Relaxed point defects in SnIrSe (P21)

Each is one defect in a periodic cell, named by the atoms that it adds and removes. Nearby atoms may have rearranged, and its site needn't be the most stable one. Unless it was free, the lattice is the bulk crystal's, which may come from another functional.

One interstitial Sn atom (Ir16Se16Sn17, charge +2), relaxed in r2SCAN:
49
Lattice="-3.746 6.3818 -5.8999 -3.746 -6.3818 -5.8999 -9.161 6.3818 6.0264" pbc="T T T"
Se -9.474 1.698 -9.666
Ir -7.396 0.909 -8.589
Sn -4.311 -3.211 -6.717
Sn -10.784 3.193 -6.666
Sn -4.447 3.449 -6.682
Se -7.832 1.748 -6.327
Ir -5.552 0.953 -6.166
Ir -8.46 4.099 -5.725
Se -6.111 -1.491 -5.574
Se -12.58 4.901 -5.529
Se -6.218 5.01 -5.506
Sn -9.56 -0.025 -5.135
Sn -16.08 6.424 -5.149
Sn -9.663 6.36 -5.144
Se -5.705 1.705 -3.795
Se -12.132 1.669 -3.672
Sn -2.732 3.134 -3.485
Sn -2.655 -3.216 -3.416
Sn -9.138 3.151 -3.389
Ir -6.611 -2.323 -3.324
Ir -13.096 3.997 -3.26
Ir -6.651 4.084 -3.308
Ir -3.625 0.891 -2.664
Sn -7.489 -0.024 -2.643
Ir -10.007 0.86 -2.649
Sn -14.385 6.003 -2.542
Sn -7.479 6.382 -2.53
Ir -9.973 7.237 -2.543
Se -4.517 -1.531 -2.22
Se -10.941 4.799 -2.189
Se -4.544 4.854 -2.223
Se -12.562 7.556 -1.59
Sn -7.018 3.165 -0.838
Se -4.107 1.714 -0.409
Ir -8.196 0.824 -0.341
Se -10.489 1.695 -0.348
Ir -1.79 0.927 -0.242
Ir -8.125 7.261 -0.167
Se -10.358 8.141 -0.203
Ir -11.124 4.079 0.221
Ir -4.685 4.073 0.164
Ir -11.15 10.492 0.238
Se -8.809 4.91 0.381
Sn -12.262 6.262 0.969
Sn -8.135 2.029 1.875
Sn -5.337 3.174 2.57
Ir -9.398 4.21 2.647
Sn -10.23 6.485 3.441
Se -7.22 4.885 3.736

One interstitial Sn atom (Ir16Se16Sn17, charge +4), loosely relaxed in r2SCAN:
49
Lattice="-3.746 6.3818 -5.8999 -3.746 -6.3818 -5.8999 -9.161 6.3818 6.0264" pbc="T T T"
Se -9.497 1.676 -9.608
Ir -7.388 0.862 -8.482
Sn -9.333 0.291 -6.659
Sn -4.365 -3.207 -6.609
Sn -4.327 3.145 -6.575
Sn -10.85 3.273 -6.529
Se -7.571 1.962 -6.196
Ir -5.48 0.857 -6.017
Ir -8.469 4.133 -5.615
Se -6.134 4.904 -5.479
Se -6.161 -1.49 -5.45
Se -12.617 4.904 -5.345
Sn -9.694 6.386 -5.083
Sn -16.114 6.328 -4.982
Sn -10.155 -0.717 -4.335
Se -5.721 1.62 -3.623
Se -12.179 1.673 -3.59
Se -12.203 8.026 -3.554
Sn -2.734 -3.213 -3.314
Sn -2.598 3.025 -3.321
Sn -9.214 3.11 -3.289
Ir -6.684 -2.289 -3.207
Ir -6.689 4.001 -3.245
Ir -13.099 4.057 -3.108
Sn -7.73 6.263 -2.698
Ir -3.617 0.839 -2.539
Ir -10.093 7.222 -2.471
Sn -7.574 -0.002 -2.413
Ir -10.131 0.877 -2.362
Sn -13.995 6.337 -2.356
Se -4.509 4.692 -2.247
Se -4.559 -1.514 -2.117
Se -10.996 4.826 -2.023
Sn -7.118 3.114 -0.738
Se -4.115 1.71 -0.291
Ir -1.794 0.895 -0.158
Se -10.559 1.725 -0.155
Ir -8.161 7.257 -0.151
Se -10.495 8.05 -0.202
Ir -8.264 0.875 -0.056
Ir -4.776 4.101 0.253
Ir -11.18 4.062 0.374
Ir -11.155 10.408 0.419
Se -8.864 4.85 0.495
Sn -12.323 6.332 0.954
Sn -5.325 3.051 2.723
Ir -9.376 4.021 2.81
Sn -10.255 6.324 3.537
Se -7.328 4.761 4.011

One interstitial Sn atom (Ir16Se16Sn17, charge -2), loosely relaxed in r2SCAN:
49
Lattice="-3.746 6.3818 -5.8999 -3.746 -6.3818 -5.8999 -9.161 6.3818 6.0264" pbc="T T T"
Sn -9.391 1.76 -9.711
Ir -7.166 0.859 -8.524
Se -10.069 0.75 -6.864
Sn -4.306 3.201 -6.762
Sn -10.82 3.329 -6.655
Se -7.558 1.77 -6.254
Ir -5.349 0.878 -6.141
Ir -8.371 4.124 -5.74
Se -6.002 -1.514 -5.573
Se -6.046 4.894 -5.609
Se -12.625 4.994 -5.476
Sn -9.641 6.392 -5.244
Sn -16.061 6.404 -5.042
Sn -9.195 -0.225 -4.765
Se -12.132 1.703 -3.76
Se -5.6 1.682 -3.756
Se -12.171 8.081 -3.689
Sn -2.618 -3.239 -3.456
Sn -9.089 3.161 -3.403
Sn -2.634 3.173 -3.45
Ir -6.606 -2.211 -3.291
Ir -6.587 3.994 -3.331
Ir -13.044 4.074 -3.242
Sn -7.659 6.276 -2.959
Ir -3.488 0.862 -2.713
Ir -10.059 7.227 -2.67
Ir -9.996 0.904 -2.593
Sn -13.884 6.348 -2.458
Sn -7.378 0.087 -2.426
Se -4.425 -1.522 -2.253
Se -4.427 4.825 -2.23
Se -10.915 4.851 -2.184
Sn -6.983 3.247 -0.768
Sn -13.423 3.149 -0.73
Ir -1.663 0.848 -0.384
Se -10.524 1.729 -0.365
Se -3.974 1.656 -0.412
Se -10.738 8.139 -0.419
Ir -8.217 0.973 -0.182
Ir -8.532 7.461 -0.172
Ir -4.576 3.995 0.191
Ir -11.084 4.076 0.219
Ir -11.169 10.53 0.232
Se -8.783 4.977 0.387
Sn -12.257 6.327 0.828
Sn -5.282 3.096 2.563
Ir -9.288 4.075 2.628
Sn -10.145 6.373 3.333
Se -7.175 4.852 3.743

One interstitial Sn atom (Ir16Se16Sn17, charge +1, atomic moments summing to 0.8 μB), loosely relaxed in r2SCAN:
49
Lattice="-3.746 6.3818 -5.8999 -3.746 -6.3818 -5.8999 -9.161 6.3818 6.0264" pbc="T T T"
Se -9.483 1.708 -9.668
Ir -7.407 0.916 -8.593
Sn -4.312 -3.202 -6.724
Sn -10.784 3.21 -6.666
Sn -4.417 3.378 -6.731
Se -7.86 1.755 -6.332
Ir -5.592 0.971 -6.149
Ir -8.454 4.111 -5.73
Se -6.11 -1.475 -5.574
Se -12.579 4.913 -5.521
Se -6.192 4.99 -5.526
Sn -16.092 6.422 -5.167
Sn -9.563 -0.02 -5.139
Sn -9.65 6.371 -5.129
Sn -11.938 8.382 -3.941
Se -5.72 1.703 -3.783
Se -12.116 1.676 -3.675
Sn -2.728 3.125 -3.508
Sn -2.637 -3.223 -3.419
Sn -9.131 3.163 -3.389
Ir -6.611 -2.31 -3.322
Ir -13.101 3.991 -3.264
Ir -6.645 4.081 -3.314
Ir -3.624 0.901 -2.659
Sn -7.494 -0.017 -2.621
Ir -9.995 0.868 -2.648
Sn -14.424 5.989 -2.561
Ir -9.931 7.254 -2.554
Sn -7.462 6.379 -2.53
Se -4.512 -1.522 -2.221
Se -10.924 4.803 -2.196
Se -4.542 4.854 -2.228
Se -12.563 7.37 -1.528
Sn -7.032 3.18 -0.818
Se -4.114 1.72 -0.41
Ir -8.192 0.836 -0.307
Se -10.485 1.699 -0.346
Ir -1.798 0.941 -0.247
Ir -8.111 7.275 -0.171
Se -10.348 8.162 -0.229
Ir -11.123 4.078 0.22
Ir -4.685 4.08 0.165
Ir -11.149 10.497 0.22
Se -8.814 4.934 0.374
Sn -12.28 6.252 0.982
Sn -5.345 3.189 2.558
Ir -9.383 4.213 2.636
Sn -10.232 6.479 3.443
Se -7.207 4.903 3.72

One interstitial Sn atom (Ir16Se16Sn17, charge -1, atomic moments summing to 0.9 μB), loosely relaxed in r2SCAN:
49
Lattice="-3.746 6.3818 -5.8999 -3.746 -6.3818 -5.8999 -9.161 6.3818 6.0264" pbc="T T T"
Sn -9.22 1.93 -9.803
Ir -7.121 0.874 -8.517
Se -9.883 0.867 -7.367
Sn -4.282 -3.209 -6.743
Sn -4.285 3.204 -6.719
Sn -10.813 3.336 -6.661
Se -7.584 1.771 -6.222
Ir -5.338 0.889 -6.123
Ir -8.402 4.1 -5.756
Se -6.067 -1.458 -5.583
Se -6.068 4.901 -5.566
Se -12.591 4.97 -5.447
Sn -9.605 6.402 -5.256
Sn -16.044 6.365 -5.038
Sn -9.548 -0.167 -4.934
Se -12.137 1.697 -3.702
Se -5.608 1.67 -3.734
Se -12.152 8.093 -3.695
Sn -2.599 -3.195 -3.408
Sn -9.122 3.118 -3.448
Sn -2.64 3.178 -3.435
Ir -6.629 -2.197 -3.307
Ir -6.609 3.959 -3.324
Ir -13.053 4.063 -3.224
Ir -3.492 0.868 -2.704
Sn -7.911 6.019 -2.737
Ir -10.025 0.899 -2.581
Ir -10.075 7.277 -2.631
Sn -7.475 0.078 -2.503
Sn -13.852 6.364 -2.448
Se -4.44 -1.488 -2.253
Se -10.937 4.839 -2.156
Se -4.424 4.826 -2.246
Sn -6.974 3.181 -0.767
Se -3.977 1.693 -0.399
Se -10.545 8.125 -0.367
Ir -1.68 0.837 -0.336
Se -10.522 1.719 -0.335
Ir -8.209 0.945 -0.174
Ir -8.289 7.351 -0.153
Ir -4.63 4.053 0.192
Ir -11.122 10.485 0.242
Ir -11.089 4.074 0.252
Se -8.773 4.909 0.395
Sn -12.223 6.354 0.831
Sn -5.295 3.134 2.558
Ir -9.276 4.08 2.658
Sn -10.161 6.372 3.367
Se -7.165 4.854 3.748

One interstitial Ir atom (Ir17Se16Sn16, charge +1), relaxed in r2SCAN:
49
Lattice="-3.746 6.3818 -5.8999 -3.746 -6.3818 -5.8999 -9.161 6.3818 6.0264" pbc="T T T"
Se -9.391 1.633 -9.597
Ir -7.273 0.784 -8.504
Sn -10.826 3.182 -6.58
Sn -4.299 3.192 -6.635
Se -7.833 1.71 -6.277
Ir -5.519 0.928 -6.082
Ir -8.454 4.06 -5.694
Se -6.261 -1.346 -5.472
Se -6.141 4.881 -5.516
Se -12.57 4.901 -5.415
Sn -9.622 -0.016 -5.112
Sn -9.605 6.368 -5.078
Sn -16.06 6.326 -5.036
Ir -4.38 -2.416 -4.318
Se -12.158 1.634 -3.652
Se -5.697 1.702 -3.688
Se -12.116 8.023 -3.618
Sn -2.321 -3.501 -3.352
Sn -2.678 3.18 -3.389
Sn -9.15 3.167 -3.332
Ir -6.663 4.059 -3.257
Ir -6.767 -2.246 -3.193
Ir -13.061 4.045 -3.181
Ir -10.038 0.877 -2.567
Ir -3.576 0.922 -2.59
Sn -7.55 0.053 -2.467
Sn -7.525 6.353 -2.486
Ir -10.019 7.247 -2.547
Sn -13.929 6.306 -2.356
Se -4.519 4.831 -2.179
Se -4.67 -1.384 -2.122
Se -10.934 4.862 -2.103
Sn -13.393 3.035 -0.769
Sn -7.062 3.17 -0.721
Se -10.524 1.682 -0.304
Se -4.065 1.708 -0.327
Se -10.515 8.073 -0.303
Ir -1.755 0.848 -0.215
Ir -8.208 0.888 -0.107
Ir -8.212 7.265 -0.143
Ir -4.723 4.053 0.218
Ir -11.082 4.086 0.273
Ir -11.117 10.445 0.293
Se -8.809 4.895 0.454
Sn -12.358 6.333 0.924
Sn -5.437 3.166 2.582
Ir -9.247 4.063 2.721
Sn -10.26 6.318 3.442
Se -7.166 4.87 3.81

One interstitial Ir atom (Ir17Se16Sn16, charge +3), relaxed in r2SCAN:
49
Lattice="-3.746 6.3818 -5.8999 -3.746 -6.3818 -5.8999 -9.161 6.3818 6.0264" pbc="T T T"
Sn -7.216 -0.19 -11.077
Se -9.43 1.652 -9.589
Ir -7.265 0.834 -8.514
Sn -10.701 3.072 -6.674
Sn -4.335 3.164 -6.664
Sn -4.319 -3.235 -6.612
Se -7.818 1.684 -6.278
Ir -5.527 0.916 -5.967
Ir -8.433 4.053 -5.691
Se -12.461 4.776 -5.483
Se -6.161 4.865 -5.504
Se -6.148 -1.497 -5.444
Sn -9.624 -0.029 -5.112
Sn -9.593 6.337 -5.096
Ir -13.937 6.51 -4.443
Se -12.113 8.115 -3.73
Se -12.167 1.65 -3.619
Se -5.71 1.683 -3.627
Sn -2.636 -3.256 -3.38
Sn -2.675 3.131 -3.373
Sn -9.127 3.142 -3.345
Ir -6.616 -2.348 -3.234
Ir -13.058 4.048 -3.217
Ir -6.642 4.065 -3.238
Ir -10.036 0.86 -2.57
Ir -3.573 0.87 -2.592
Ir -10.054 7.251 -2.561
Sn -7.5 -0.049 -2.503
Sn -7.542 6.347 -2.488
Se -4.493 -1.542 -2.174
Se -4.496 4.827 -2.162
Se -10.935 4.847 -2.109
Sn -14.007 6.089 -1.977
Sn -7.023 3.23 -0.718
Se -4.103 1.707 -0.345
Se -10.4 1.83 -0.341
Se -10.57 8.088 -0.319
Ir -8.138 0.93 -0.2
Ir -1.818 0.897 -0.213
Ir -8.24 7.277 -0.139
Ir -4.69 4.071 0.237
Ir -11.132 4.097 0.3
Ir -11.071 10.475 0.313
Se -8.839 4.921 0.48
Sn -12.302 6.373 0.937
Sn -5.371 3.151 2.593
Ir -9.316 4.074 2.734
Sn -10.24 6.351 3.482
Se -7.186 4.852 3.79

One interstitial Ir atom (Ir17Se16Sn16, charge -1), loosely relaxed in r2SCAN:
49
Lattice="-3.746 6.3818 -5.8999 -3.746 -6.3818 -5.8999 -9.161 6.3818 6.0264" pbc="T T T"
Se -9.404 1.622 -9.566
Ir -7.302 0.855 -8.496
Sn -4.377 -3.234 -6.677
Sn -10.773 3.185 -6.56
Sn -4.37 3.171 -6.639
Se -7.827 1.676 -6.251
Ir -5.509 0.877 -6.095
Ir -8.429 4.05 -5.652
Se -6.106 -1.502 -5.498
Se -6.123 4.883 -5.473
Se -12.615 4.861 -5.437
Sn -9.626 6.317 -5.097
Sn -9.673 -0.071 -5.025
Sn -16.06 6.361 -5.004
Se -5.723 1.625 -3.697
Se -12.167 1.664 -3.62
Se -12.125 8.019 -3.63
Sn -2.725 -3.214 -3.364
Sn -2.703 3.14 -3.377
Sn -9.145 3.178 -3.307
Ir -6.53 -2.336 -3.209
Ir -13.124 4.032 -3.176
Ir -6.61 4.027 -3.227
Ir -3.604 0.856 -2.638
Sn -7.565 -0.085 -2.508
Ir -10.035 0.913 -2.515
Ir -9.992 7.163 -2.546
Sn -13.971 6.34 -2.415
Sn -7.494 6.29 -2.409
Se -4.486 4.845 -2.164
Se -4.453 -1.515 -2.138
Se -10.994 4.823 -2.116
Sn -7.01 3.051 -0.803
Se -4.087 1.673 -0.362
Se -10.539 1.704 -0.255
Se -10.549 8.078 -0.31
Ir -1.757 0.868 -0.157
Ir -8.228 0.833 -0.149
Ir -8.234 7.303 -0.113
Ir -4.624 4.099 0.177
Ir -11.254 4.038 0.307
Se -8.951 4.929 0.325
Ir -11.181 10.435 0.312
Sn -12.339 6.353 0.864
Ir -7.051 3.978 1.644
Sn -5.016 2.859 2.582
Ir -9.465 4.097 2.813
Sn -10.278 6.387 3.505
Se -7.363 4.962 3.865

One interstitial Ir atom (Ir17Se16Sn16, charge -3), loosely relaxed in r2SCAN:
49
Lattice="-3.746 6.3818 -5.8999 -3.746 -6.3818 -5.8999 -9.161 6.3818 6.0264" pbc="T T T"
Se -9.513 1.651 -9.38
Ir -7.303 0.87 -8.459
Sn -4.372 -3.287 -6.676
Sn -4.291 3.135 -6.554
Sn -10.773 3.159 -6.576
Se -7.875 1.699 -6.22
Ir -5.612 0.906 -6.12
Ir -8.425 4.093 -5.702
Se -6.16 -1.551 -5.49
Se -12.553 4.895 -5.416
Se -6.113 4.885 -5.365
Sn -3.479 -0.221 -5.318
Sn -9.573 6.4 -5.225
Sn -9.571 -0.09 -5.027
Sn -15.976 6.351 -4.914
Se -5.825 1.666 -3.705
Se -12.189 1.726 -3.572
Se -12.264 8.072 -3.591
Sn -2.62 -3.267 -3.432
Sn -2.645 3.019 -3.447
Sn -9.176 3.166 -3.346
Ir -6.654 -2.337 -3.204
Ir -6.71 4.043 -3.181
Ir -13.116 4.069 -3.158
Ir -3.563 0.695 -2.868
Ir -10.047 7.193 -2.797
Sn -7.545 -0.04 -2.488
Ir -10.016 0.858 -2.538
Sn -7.626 6.333 -2.383
Sn -13.997 6.36 -2.423
Se -4.456 -1.588 -2.235
Se -4.502 4.803 -2.194
Se -10.924 4.893 -2.234
Sn -6.993 3.103 -0.711
Se -3.99 1.639 -0.497
Se -10.431 8.137 -0.431
Se -10.552 1.702 -0.286
Ir -8.222 0.874 -0.146
Ir -8.061 7.229 0.002
Ir -1.633 0.849 0.131
Ir -11.224 4.032 0.205
Ir -4.677 4.033 0.203
Ir -11.084 10.479 0.312
Se -8.819 4.746 0.532
Ir -10.25 6.558 1.479
Sn -5.371 3.104 2.538
Ir -9.365 4.023 2.924
Se -7.13 4.861 3.796
Sn -10.404 6.153 3.958

One interstitial Ir atom (Ir17Se16Sn16, charge +2, atomic moments summing to 0.9 μB), relaxed in r2SCAN:
49
Lattice="-3.746 6.3818 -5.8999 -3.746 -6.3818 -5.8999 -9.161 6.3818 6.0264" pbc="T T T"
Sn -7.207 -0.186 -11.087
Se -9.431 1.651 -9.584
Ir -7.258 0.836 -8.516
Sn -10.72 3.083 -6.662
Sn -4.344 3.165 -6.675
Sn -4.308 -3.244 -6.6
Se -7.821 1.683 -6.28
Ir -5.528 0.915 -5.97
Ir -8.441 4.053 -5.69
Se -6.168 4.865 -5.511
Se -6.142 -1.5 -5.443
Se -12.503 4.767 -5.439
Sn -9.622 -0.031 -5.116
Sn -9.604 6.337 -5.096
Ir -13.94 6.543 -4.437
Se -12.116 8.123 -3.721
Se -12.163 1.652 -3.619
Se -5.705 1.679 -3.626
Sn -2.628 -3.259 -3.389
Sn -2.661 3.125 -3.375
Sn -9.127 3.147 -3.339
Ir -6.623 -2.347 -3.23
Ir -13.061 4.018 -3.153
Ir -6.638 4.062 -3.244
Ir -10.018 0.857 -2.589
Ir -3.567 0.867 -2.594
Ir -10.043 7.253 -2.571
Sn -7.506 -0.05 -2.497
Sn -7.541 6.344 -2.489
Se -4.494 -1.548 -2.175
Se -4.49 4.824 -2.171
Se -10.917 4.859 -2.104
Sn -13.992 6.091 -1.982
Sn -7.023 3.225 -0.721
Se -10.433 1.823 -0.365
Se -4.105 1.705 -0.347
Se -10.558 8.089 -0.316
Ir -8.138 0.932 -0.196
Ir -1.824 0.895 -0.207
Ir -8.229 7.265 -0.143
Ir -4.687 4.074 0.23
Ir -11.123 4.108 0.302
Ir -11.11 10.459 0.301
Se -8.83 4.92 0.475
Sn -12.296 6.375 0.937
Sn -5.38 3.159 2.583
Ir -9.317 4.083 2.727
Sn -10.228 6.361 3.485
Se -7.183 4.863 3.775

One interstitial Se atom (Ir16Se17Sn16, charge +2), relaxed in r2SCAN:
49
Lattice="-3.746 6.3818 -5.8999 -3.746 -6.3818 -5.8999 -9.161 6.3818 6.0264" pbc="T T T"
Se -9.461 1.625 -9.561
Ir -7.326 0.864 -8.52
Sn -4.362 -3.238 -6.65
Sn -4.339 3.159 -6.621
Sn -10.774 3.186 -6.508
Se -7.744 1.761 -6.292
Ir -5.488 0.865 -6.085
Ir -8.439 4.073 -5.656
Se -6.071 -1.499 -5.476
Se -6.143 4.904 -5.502
Se -12.609 4.848 -5.388
Sn -9.535 0.155 -5.132
Sn -16.089 6.345 -5.001
Sn -9.625 6.345 -5.044
Se -5.689 1.599 -3.714
Se -12.177 1.65 -3.587
Se -12.185 7.976 -3.603
Sn -2.699 -3.235 -3.356
Sn -2.71 3.129 -3.339
Sn -9.196 3.171 -3.34
Ir -6.628 4.055 -3.275
Ir -6.637 -2.364 -3.225
Ir -13.12 4.025 -3.133
Sn -8.965 9.388 -3.01
Ir -3.595 0.837 -2.595
Sn -7.593 -0.115 -2.523
Ir -10.043 0.866 -2.54
Ir -10.058 7.18 -2.496
Sn -13.986 6.332 -2.415
Sn -7.534 6.304 -2.435
Se -4.504 -1.541 -2.161
Se -4.495 4.879 -2.212
Se -10.989 4.809 -2.085
Sn -7 2.793 -1.065
Se -10.559 1.639 -0.285
Se -4.103 1.689 -0.347
Ir -1.791 0.88 -0.152
Se -10.572 8.074 -0.249
Ir -8.249 0.785 -0.132
Ir -8.248 7.293 -0.107
Ir -4.579 4.171 0.131
Ir -11.132 4.014 0.293
Ir -11.174 10.441 0.372
Se -9.04 5.082 0.556
Sn -12.322 6.337 0.895
Se -6.814 4.047 1.121
Ir -9.409 4.071 2.792
Sn -10.254 6.356 3.542
Se -7.249 4.839 3.93

One interstitial Se atom (Ir16Se17Sn16, charge +4), loosely relaxed in r2SCAN:
49
Lattice="-3.746 6.3818 -5.8999 -3.746 -6.3818 -5.8999 -9.161 6.3818 6.0264" pbc="T T T"
Se -9.502 1.547 -9.491
Sn -6.282 3.03 -8.974
Ir -7.346 0.785 -8.457
Sn -4.292 3.154 -6.596
Sn -10.769 3.126 -6.534
Se -7.854 1.68 -6.218
Ir -5.532 0.892 -6.079
Ir -8.435 4.053 -5.612
Se -12.58 4.891 -5.483
Se -6.335 -1.269 -5.387
Se -6.113 4.835 -5.45
Sn -9.615 -0.069 -5.09
Sn -9.626 6.324 -5.062
Se -4.229 -2.591 -4.987
Sn -16.064 6.316 -4.963
Se -12.106 1.562 -3.688
Se -5.708 1.649 -3.655
Se -12.153 7.992 -3.605
Sn -2.715 3.154 -3.405
Sn -9.136 3.116 -3.283
Ir -13.049 4.038 -3.274
Ir -6.642 -2.345 -3.181
Ir -6.63 4.009 -3.207
Ir -3.578 0.85 -2.596
Ir -10.027 0.82 -2.543
Sn -7.556 6.279 -2.471
Ir -10.038 7.216 -2.541
Sn -7.516 -0.046 -2.433
Sn -13.978 6.279 -2.392
Se -4.505 -1.552 -2.055
Se -4.51 4.792 -2.15
Se -10.949 4.85 -2.134
Sn -13.251 2.619 -1.165
Sn -7.036 3.124 -0.684
Se -4.085 1.629 -0.344
Se -10.516 1.676 -0.284
Se -10.474 8.088 -0.316
Ir -1.789 0.785 -0.16
Ir -8.226 0.862 -0.1
Ir -8.221 7.207 -0.136
Ir -4.638 3.999 0.228
Ir -11.091 4.106 0.259
Ir -11.128 10.432 0.295
Se -8.794 4.839 0.475
Sn -12.294 6.498 0.852
Sn -5.382 3.112 2.601
Ir -9.331 3.995 2.72
Sn -10.31 6.229 3.433
Se -7.196 4.81 3.791

One interstitial Se atom (Ir16Se17Sn16, charge -2), loosely relaxed in r2SCAN:
49
Lattice="-3.746 6.3818 -5.8999 -3.746 -6.3818 -5.8999 -9.161 6.3818 6.0264" pbc="T T T"
Se -9.5 1.659 -9.572
Ir -7.345 0.928 -8.542
Sn -4.52 -3.239 -6.718
Sn -10.825 3.212 -6.579
Sn -4.367 3.16 -6.502
Se -7.851 1.771 -6.313
Ir -5.6 0.904 -6.079
Ir -8.481 4.106 -5.679
Se -6.165 -1.485 -5.504
Se -6.178 4.915 -5.484
Se -12.62 4.892 -5.405
Sn -9.655 0.115 -5.12
Sn -16.102 6.435 -5.029
Sn -9.653 6.367 -5.04
Se -5.77 1.631 -3.702
Se -12.214 1.723 -3.565
Sn -2.62 -3.181 -3.452
Se -12.252 8.025 -3.536
Sn -9.23 3.205 -3.358
Sn -2.769 3.16 -3.334
Ir -6.713 4.093 -3.261
Ir -6.678 -2.331 -3.23
Ir -13.182 4.082 -3.161
Ir -3.646 0.845 -2.633
Ir -10.04 0.912 -2.557
Sn -7.619 -0.082 -2.504
Ir -10.082 7.253 -2.527
Sn -7.601 6.335 -2.374
Sn -14.037 6.379 -2.402
Se -4.517 -1.551 -2.193
Se -11.001 4.863 -2.176
Se -4.565 4.895 -2.18
Sn -6.969 2.876 -0.991
Se -4.155 1.701 -0.367
Se -10.556 1.758 -0.299
Se -10.638 8.148 -0.275
Ir -1.855 0.884 -0.164
Ir -8.225 0.805 -0.144
Ir -8.324 7.364 -0.094
Ir -11.441 4.026 0.128
Ir -4.666 4.127 0.164
Ir -11.195 10.507 0.413
Se -9.608 5.411 0.919
Sn -12.437 6.355 0.864
Se -7.158 4.18 1.116
Sn -5.347 3.115 2.702
Ir -9.324 4 3.054
Sn -10.293 6.325 3.519
Se -7.144 4.894 3.965

One interstitial Se atom (Ir16Se17Sn16, charge -4), loosely relaxed in r2SCAN:
49
Lattice="-3.746 6.3818 -5.8999 -3.746 -6.3818 -5.8999 -9.161 6.3818 6.0264" pbc="T T T"
Se -9.391 1.723 -9.551
Ir -7.261 0.961 -8.52
Sn -4.437 -3.231 -6.642
Sn -10.78 3.146 -6.566
Sn -4.276 3.115 -6.372
Se -7.74 1.774 -6.295
Ir -5.509 0.874 -5.987
Ir -8.4 4.086 -5.692
Se -6.101 4.894 -5.465
Se -6.125 -1.483 -5.449
Se -12.527 4.885 -5.316
Sn -9.476 0.059 -5.237
Sn -9.567 6.345 -5.063
Sn -16.019 6.431 -5.012
Se -5.742 1.59 -3.606
Sn -2.501 -3.164 -3.441
Sn -9.156 3.119 -3.382
Se -12.204 8.139 -3.416
Se -12.411 1.815 -3.349
Sn -2.731 3.155 -3.281
Ir -6.63 3.984 -3.257
Ir -6.651 -2.278 -3.193
Ir -13.221 4.134 -3.059
Ir -10.088 0.835 -2.738
Sn -7.477 6.351 -2.661
Ir -3.582 0.842 -2.572
Ir -10.009 7.28 -2.62
Sn -7.648 -0.025 -2.375
Se -11.007 4.878 -2.257
Sn -13.966 6.448 -2.347
Se -4.472 -1.545 -2.182
Se -4.519 4.859 -2.172
Sn -6.951 3.049 -0.741
Se -10.491 1.663 -0.35
Ir -8.093 7.16 -0.381
Se -4.082 1.685 -0.32
Se -9.004 4.72 -0.311
Se -10.429 8.046 -0.229
Ir -1.813 0.898 -0.09
Ir -8.064 0.822 0.002
Ir -11.33 4.01 0.149
Ir -4.657 4.086 0.209
Ir -11.113 10.474 0.451
Sn -12.28 6.336 0.893
Se -8.005 5.474 1.632
Sn -5.364 3.168 2.575
Ir -9.288 4.017 3.221
Sn -10.245 6.357 3.634
Se -7.012 4.806 4.033

One interstitial Se atom (Ir16Se17Sn16, charge +1, atomic moments summing to 0.8 μB), loosely relaxed in r2SCAN:
49
Lattice="-3.746 6.3818 -5.8999 -3.746 -6.3818 -5.8999 -9.161 6.3818 6.0264" pbc="T T T"
Se -9.456 1.628 -9.564
Ir -7.321 0.863 -8.518
Sn -4.38 -3.245 -6.663
Sn -4.338 3.164 -6.643
Sn -10.77 3.181 -6.503
Se -7.753 1.758 -6.287
Ir -5.489 0.875 -6.087
Ir -8.435 4.081 -5.647
Se -6.051 -1.497 -5.469
Se -6.135 4.895 -5.495
Se -12.609 4.849 -5.395
Sn -9.548 0.134 -5.127
Sn -16.083 6.351 -5.007
Sn -9.626 6.351 -5.045
Se -5.691 1.607 -3.709
Se -12.178 1.639 -3.592
Se -12.188 7.978 -3.604
Sn -2.712 -3.23 -3.361
Sn -2.715 3.132 -3.339
Sn -9.195 3.175 -3.337
Ir -6.626 4.053 -3.264
Ir -6.62 -2.362 -3.203
Ir -13.124 4.025 -3.142
Sn -8.949 9.387 -3.01
Ir -3.593 0.841 -2.591
Sn -7.586 -0.112 -2.516
Ir -10.038 0.87 -2.537
Ir -10.055 7.181 -2.498
Sn -13.985 6.332 -2.414
Sn -7.531 6.303 -2.424
Se -4.488 4.873 -2.191
Se -4.493 -1.535 -2.145
Se -11 4.81 -2.088
Sn -7.025 2.827 -1.039
Se -10.555 1.659 -0.278
Se -4.096 1.699 -0.344
Ir -1.787 0.87 -0.163
Se -10.575 8.07 -0.248
Ir -8.246 0.787 -0.135
Ir -8.256 7.291 -0.105
Ir -4.544 4.169 0.14
Ir -11.218 4.028 0.305
Ir -11.18 10.44 0.372
Se -9.061 5.023 0.463
Sn -12.334 6.342 0.902
Se -6.774 4.03 1.152
Ir -9.409 4.063 2.756
Sn -10.249 6.343 3.524
Se -7.24 4.848 3.93
